Relaxed structures: I4/mmm In(101) on I4/mcm Ta2B(001)

10 cells of In(101) on 3 of Ta2B(001), with [1-3-1] along [010]; the film is strained by +4.2% and +0.5% in the plane and −3.9% along its normal. The learned potential PET-MAD placed the film on the substrate, for up to three pairs of terminations. DFT then relaxed up to 6 Å on each side of the interface, with the rest of the substrate held and the rest of the film rigid, and the same atoms of each slab alone.

The interface (B30In50Ta60), relaxed in r2SCAN+rVV10:
140
Lattice="5.7682 0 0 0 17.3046 0 0 0 38.4" pbc="T T F"
B 0.002 0.001 7.694
B 2.888 2.881 7.691
B 0.002 5.77 7.694
B 2.888 8.65 7.691
B 0.002 11.538 7.694
B 2.888 14.418 7.691
Ta 1.908 0.979 8.328
Ta 4.792 1.908 8.328
Ta 0.984 3.866 8.325
Ta 3.866 4.789 8.324
Ta 1.908 6.747 8.328
Ta 4.792 7.676 8.328
Ta 0.984 9.634 8.325
Ta 3.866 10.557 8.324
Ta 1.908 12.515 8.328
Ta 4.792 13.445 8.328
Ta 0.984 15.402 8.325
Ta 3.866 16.325 8.324
B 0.002 -0.002 9.522
B 2.887 2.885 9.522
B 0.002 5.767 9.522
B 2.887 8.653 9.522
B 0.002 11.535 9.522
B 2.887 14.421 9.522
Ta 3.855 0.969 10.767
Ta 0.97 1.915 10.767
Ta 4.799 3.854 10.767
Ta 1.915 4.799 10.767
Ta 3.855 6.737 10.767
Ta 0.97 7.684 10.767
Ta 4.799 9.623 10.767
Ta 1.915 10.568 10.767
Ta 3.855 12.505 10.767
Ta 0.97 13.452 10.767
Ta 4.799 15.391 10.767
Ta 1.915 16.336 10.767
B 0.002 -0.001 12.018
B 2.885 2.883 12.017
B 0.002 5.767 12.018
B 2.885 8.651 12.017
B 0.002 11.536 12.018
B 2.885 14.42 12.017
Ta 1.935 0.957 13.183
Ta 4.814 1.938 13.185
Ta 0.954 3.836 13.194
Ta 3.837 4.815 13.193
Ta 1.929 6.713 13.185
Ta 4.82 7.694 13.184
Ta 0.947 9.606 13.181
Ta 3.842 10.588 13.183
Ta 1.93 12.485 13.183
Ta 4.818 13.466 13.184
Ta 0.956 15.369 13.181
Ta 3.833 16.352 13.179
B 0.001 0.001 14.364
B 2.882 2.881 14.435
B 5.766 5.771 14.433
B 2.884 8.646 14.354
B 2.888 14.427 14.411
B 0.003 11.529 14.455
Ta 3.853 0.955 15.605
Ta 0.953 1.91 15.607
Ta 4.804 3.843 15.615
Ta 1.919 4.809 15.616
Ta 3.838 6.742 15.61
Ta 0.971 7.692 15.609
Ta 4.798 9.594 15.592
Ta 1.936 10.554 15.591
Ta 3.843 12.499 15.593
Ta 0.967 13.465 15.593
Ta 4.815 15.395 15.592
Ta 1.919 16.352 15.592
B 2.878 2.879 16.832
B 5.763 5.769 16.838
B 0.003 11.538 16.759
B 2.889 14.415 16.815
B 5.763 -0.001 16.926
B 2.875 8.652 16.953
Ta 1.865 0.983 18.04
Ta 4.707 1.908 18.044
Ta 1.012 3.822 18.031
Ta 3.901 4.821 18.039
Ta 4.757 7.657 18.047
Ta 0.993 9.689 18.034
Ta 3.917 10.599 17.98
Ta 1.85 12.489 18.021
Ta 4.766 13.443 18.014
Ta 1.026 15.383 17.992
Ta 3.907 16.271 18.037
Ta 1.823 6.732 18.051
In 2.642 14.146 20.349
In 3.145 3.325 20.437
In 5.512 11.745 20.358
In 0.272 5.25 20.455
In 2.567 10.703 20.521
In 5.445 15.211 20.526
In 3.158 0.152 20.56
In 0.369 1.905 20.56
In 3.278 6.674 20.561
In 0.389 8.388 20.552
In 2.232 8.646 23.042
In 4.89 10.326 22.97
In 1.917 12.202 23.02
In 4.799 13.658 23.011
In 1.982 15.522 22.978
In 5.092 17.229 23.032
In 2.229 1.727 23.079
In 5.08 3.433 23.056
In 2.206 5.118 23.055
In 5.12 6.839 23.078
In 4.287 1.653 25.666
In 1.403 3.383 25.666
In 4.287 5.113 25.666
In 1.403 6.844 25.666
In 4.287 8.574 25.666
In 1.403 10.305 25.666
In 4.287 12.035 25.666
In 1.403 13.766 25.666
In 4.287 15.496 25.666
In 1.403 17.227 25.666
In 0.458 1.628 28.201
In 3.342 3.358 28.201
In 0.458 5.089 28.201
In 3.342 6.819 28.201
In 0.458 8.55 28.201
In 3.342 10.28 28.201
In 0.458 12.011 28.201
In 3.342 13.741 28.201
In 0.458 15.472 28.201
In 3.342 17.202 28.201
In 2.409 1.626 30.842
In 5.293 3.356 30.842
In 2.409 5.087 30.842
In 5.293 6.817 30.842
In 2.409 8.548 30.842
In 5.293 10.278 30.842
In 2.409 12.009 30.842
In 5.293 13.739 30.842
In 2.409 15.47 30.842
In 5.293 17.2 30.842

The strained slab of I4/mmm In(101) alone (In50), relaxed in r2SCAN+rVV10:
50
Lattice="5.7682 0 0 0 17.3046 0 0 0 24" pbc="T T F"
In 0.171 1.66 6.829
In 3.06 3.399 6.828
In 0.178 5.119 6.827
In 3.059 6.863 6.828
In 0.175 8.579 6.829
In 3.067 10.318 6.832
In 0.169 12.047 6.833
In 3.051 13.776 6.832
In 0.176 15.505 6.831
In 3.057 17.242 6.83
In 2.146 1.669 9.467
In 5.032 3.386 9.469
In 2.15 5.13 9.467
In 5.034 6.843 9.466
In 2.15 8.589 9.47
In 5.035 10.302 9.47
In 2.146 12.048 9.47
In 5.029 13.769 9.47
In 2.146 15.515 9.469
In 5.029 17.231 9.469
In 4.084 1.675 11.996
In 1.2 3.406 11.996
In 4.084 5.136 11.996
In 1.2 6.867 11.996
In 4.084 8.597 11.996
In 1.2 10.328 11.996
In 4.084 12.058 11.996
In 1.2 13.789 11.996
In 4.084 15.519 11.996
In 1.2 17.25 11.996
In 0.256 1.651 14.531
In 3.14 3.381 14.531
In 0.256 5.112 14.531
In 3.14 6.842 14.531
In 0.256 8.573 14.531
In 3.14 10.303 14.531
In 0.256 12.034 14.531
In 3.14 13.764 14.531
In 0.256 15.495 14.531
In 3.14 17.225 14.531
In 2.206 1.649 17.173
In 5.09 3.379 17.173
In 2.206 5.11 17.173
In 5.09 6.84 17.173
In 2.206 8.571 17.173
In 5.09 10.301 17.173
In 2.206 12.031 17.173
In 5.09 13.762 17.173
In 2.206 15.492 17.173
In 5.09 17.223 17.173

The interface (B30In50Ta60), relaxed in r2SCAN+rVV10:
140
Lattice="5.7682 0 0 0 17.3046 0 0 0 38.4" pbc="T T F"
B 2.886 2.882 7.534
B 2.886 8.65 7.534
B 2.886 14.418 7.534
Ta 1.904 0.962 8.17
Ta 4.807 1.903 8.168
Ta 0.965 3.869 8.169
Ta 3.872 4.804 8.166
Ta 1.904 6.731 8.17
Ta 4.807 7.671 8.168
Ta 0.965 9.637 8.169
Ta 3.872 10.572 8.166
Ta 1.904 12.499 8.17
Ta 4.807 13.44 8.168
Ta 0.965 15.405 8.169
Ta 3.872 16.34 8.166
B 2.889 2.885 9.316
B 2.889 8.653 9.316
B 2.889 14.421 9.316
B 0.002 -0.001 9.424
B 0.002 5.767 9.424
B 0.002 11.536 9.424
Ta 3.853 0.982 10.583
Ta 0.986 1.918 10.585
Ta 4.785 3.852 10.585
Ta 1.918 4.785 10.584
Ta 3.853 6.751 10.583
Ta 0.986 7.686 10.585
Ta 4.785 9.62 10.585
Ta 1.918 10.553 10.584
Ta 3.853 12.519 10.583
Ta 0.986 13.454 10.585
Ta 4.785 15.389 10.585
Ta 1.918 16.321 10.584
B 0.002 -0.001 11.771
B 0.002 5.767 11.771
B 0.002 11.536 11.771
B 2.885 2.883 11.881
B 2.885 8.651 11.881
B 2.885 14.419 11.881
Ta 1.922 0.962 13.026
Ta 4.806 1.922 13.026
Ta 0.962 3.846 13.026
Ta 3.846 4.806 13.026
Ta 1.922 6.731 13.026
Ta 4.806 7.69 13.026
Ta 0.962 9.615 13.026
Ta 3.846 10.574 13.026
Ta 1.922 12.499 13.026
Ta 4.806 13.458 13.026
Ta 0.962 15.383 13.026
Ta 3.846 16.342 13.026
B 2.887 2.882 14.145
B 2.882 8.654 14.143
B 2.885 14.422 14.136
B 0.007 0 14.395
B 0.002 5.766 14.371
B 5.762 11.538 14.394
Ta 4.787 3.815 15.44
Ta 1.95 4.778 15.443
Ta 3.823 6.761 15.442
Ta 0.984 7.716 15.439
Ta 4.772 9.592 15.447
Ta 1.945 10.549 15.442
Ta 3.811 12.534 15.446
Ta 0.989 13.489 15.441
Ta 4.783 15.354 15.442
Ta 1.959 16.311 15.45
Ta 3.829 0.989 15.453
Ta 1 1.943 15.459
B 5.753 11.537 16.505
B 0.015 17.302 16.515
B 0.002 5.765 16.55
B 2.884 2.883 16.772
B 2.886 8.651 16.763
B 2.885 14.42 16.78
Ta 3.891 4.814 17.847
Ta 0.933 9.629 17.848
Ta 1.904 0.945 17.925
Ta 4.843 1.915 17.877
Ta 0.982 3.91 17.914
Ta 1.88 6.727 17.86
Ta 4.789 7.635 17.907
Ta 3.861 10.588 17.898
Ta 1.853 12.499 17.866
Ta 4.791 13.407 17.893
Ta 0.975 15.419 17.894
Ta 3.913 16.337 17.864
B 2.921 2.864 18.577
B 2.859 8.66 18.567
B 2.89 14.416 18.62
In 5.447 0.118 20.204
In 0.362 11.309 20.225
In 5.023 3.947 20.376
In 2.438 5.357 20.372
In 0.957 7.973 20.378
In 3.291 12.447 20.374
In 2.527 16.326 20.383
In 0.046 14.368 20.452
In 1.702 2.291 20.572
In 3.994 9.14 20.589
In 5.228 7.4 23.121
In 2.322 9.109 23.135
In 5.478 0.471 23.194
In 5.419 10.91 23.2
In 2.533 12.588 23.226
In 2.699 2.155 23.327
In 5.471 3.965 23.309
In 2.453 5.727 23.294
In 2.63 16.056 23.298
In 5.496 14.331 23.352
In 1.764 0.476 25.891
In 4.648 2.207 25.891
In 1.764 3.937 25.891
In 4.648 5.668 25.891
In 1.764 7.398 25.891
In 4.648 9.128 25.891
In 1.764 10.859 25.891
In 4.648 12.589 25.891
In 1.764 14.32 25.891
In 4.648 16.05 25.891
In 3.704 0.5 28.426
In 0.82 2.231 28.426
In 3.704 3.962 28.426
In 0.82 5.692 28.426
In 3.704 7.422 28.426
In 0.82 9.153 28.426
In 3.704 10.883 28.426
In 0.82 12.614 28.426
In 3.704 14.344 28.426
In 0.82 16.075 28.426
In 5.654 0.503 31.068
In 2.77 2.233 31.068
In 5.654 3.964 31.068
In 2.77 5.694 31.068
In 5.654 7.425 31.068
In 2.77 9.155 31.068
In 5.654 10.886 31.068
In 2.77 12.616 31.068
In 5.654 14.346 31.068
In 2.77 16.077 31.068

The interface (B30In50Ta60), relaxed in r2SCAN+rVV10:
140
Lattice="5.7682 0 0 0 17.3046 0 0 0 35.84" pbc="T T F"
Ta 3.847 0.958 6.592
Ta 0.962 1.921 6.59
Ta 4.809 3.846 6.594
Ta 1.923 4.812 6.591
Ta 3.847 6.726 6.592
Ta 0.962 7.689 6.59
Ta 4.809 9.614 6.594
Ta 1.923 10.58 6.591
Ta 3.847 12.494 6.592
Ta 0.962 13.457 6.59
Ta 4.809 15.383 6.594
Ta 1.923 16.348 6.591
B 0.003 -0.001 7.731
B 2.885 2.882 7.729
B 0.003 5.767 7.731
B 2.885 8.65 7.729
B 0.003 11.535 7.731
B 2.885 14.419 7.729
Ta 1.903 0.982 8.966
Ta 4.787 1.903 8.966
Ta 0.983 3.865 8.966
Ta 3.867 4.787 8.966
Ta 1.903 6.75 8.966
Ta 4.787 7.672 8.966
Ta 0.983 9.633 8.966
Ta 3.867 10.556 8.966
Ta 1.903 12.518 8.966
Ta 4.787 13.44 8.966
Ta 0.983 15.401 8.966
Ta 3.867 16.324 8.966
B 0.001 -0.002 10.2
B 2.885 2.883 10.201
B 0.001 5.767 10.2
B 2.885 8.651 10.201
B 0.001 11.535 10.2
B 2.885 14.419 10.201
Ta 3.846 0.962 11.404
Ta 0.962 1.922 11.404
Ta 4.806 3.846 11.404
Ta 1.922 4.806 11.404
Ta 3.846 6.731 11.404
Ta 0.962 7.69 11.404
Ta 4.806 9.615 11.404
Ta 1.922 10.574 11.404
Ta 3.846 12.499 11.404
Ta 0.962 13.458 11.404
Ta 4.806 15.383 11.404
Ta 1.922 16.342 11.404
B 5.763 -0.001 12.61
B 2.878 2.881 12.603
B 0.002 5.767 12.607
B 2.89 8.653 12.612
B 0.006 11.535 12.608
B 2.885 14.417 12.605
Ta 1.907 0.962 13.833
Ta 4.789 1.918 13.832
Ta 0.957 3.844 13.824
Ta 3.848 4.794 13.825
Ta 1.927 6.733 13.819
Ta 4.815 7.69 13.822
Ta 0.975 9.618 13.833
Ta 3.86 10.571 13.833
Ta 1.927 12.496 13.828
Ta 4.81 13.45 13.828
Ta 0.964 15.387 13.828
Ta 3.839 16.336 13.825
B 5.749 -0.002 15.076
B 2.865 2.877 15.082
B 0.007 5.773 15.058
B 2.897 8.653 15.059
B 0.013 11.529 15.072
B 2.889 14.41 15.067
Ta 1.925 4.811 16.231
Ta 4.808 15.37 16.242
Ta 3.806 0.952 16.26
Ta 0.927 1.917 16.272
Ta 4.781 3.86 16.283
Ta 3.858 6.726 16.251
Ta 0.998 7.676 16.284
Ta 4.835 9.6 16.271
Ta 1.95 10.577 16.278
Ta 3.881 12.503 16.299
Ta 0.978 13.448 16.274
Ta 1.889 16.32 16.293
B 0.001 5.748 16.941
B 2.884 14.43 16.936
B 2.849 2.891 16.972
B 2.916 8.65 16.964
B 0.033 11.524 16.992
B 5.723 17.292 16.961
In 1.085 3.664 18.76
In 2.273 6.441 18.777
In 5.056 7.284 18.827
In 0.931 9.617 18.813
In 3.781 10.595 18.797
In 5.178 13.783 18.785
In 3.889 16.46 18.775
In 1.369 0.507 18.94
In 4.348 2.239 18.866
In 2.196 12.979 18.907
In 2.052 15.227 21.44
In 2.019 4.82 21.528
In 2.057 8.238 21.53
In 4.896 9.973 21.593
In 5.011 16.941 21.62
In 4.883 3.211 21.68
In 4.957 6.484 21.723
In 2.058 1.473 21.774
In 1.929 11.695 21.75
In 4.88 13.438 21.778
In 4.044 1.42 24.353
In 1.16 3.151 24.353
In 4.044 4.881 24.353
In 1.16 6.612 24.353
In 4.044 8.342 24.353
In 1.16 10.072 24.353
In 4.044 11.803 24.353
In 1.16 13.533 24.353
In 4.044 15.264 24.353
In 1.16 16.994 24.353
In 0.216 1.396 26.888
In 3.1 3.126 26.888
In 0.216 4.857 26.888
In 3.1 6.587 26.888
In 0.216 8.318 26.888
In 3.1 10.048 26.888
In 0.216 11.778 26.888
In 3.1 13.509 26.888
In 0.216 15.239 26.888
In 3.1 16.97 26.888
In 2.166 1.393 29.53
In 5.05 3.124 29.53
In 2.166 4.854 29.53
In 5.05 6.585 29.53
In 2.166 8.315 29.53
In 5.05 10.046 29.53
In 2.166 11.776 29.53
In 5.05 13.507 29.53
In 2.166 15.237 29.53
In 5.05 16.968 29.53
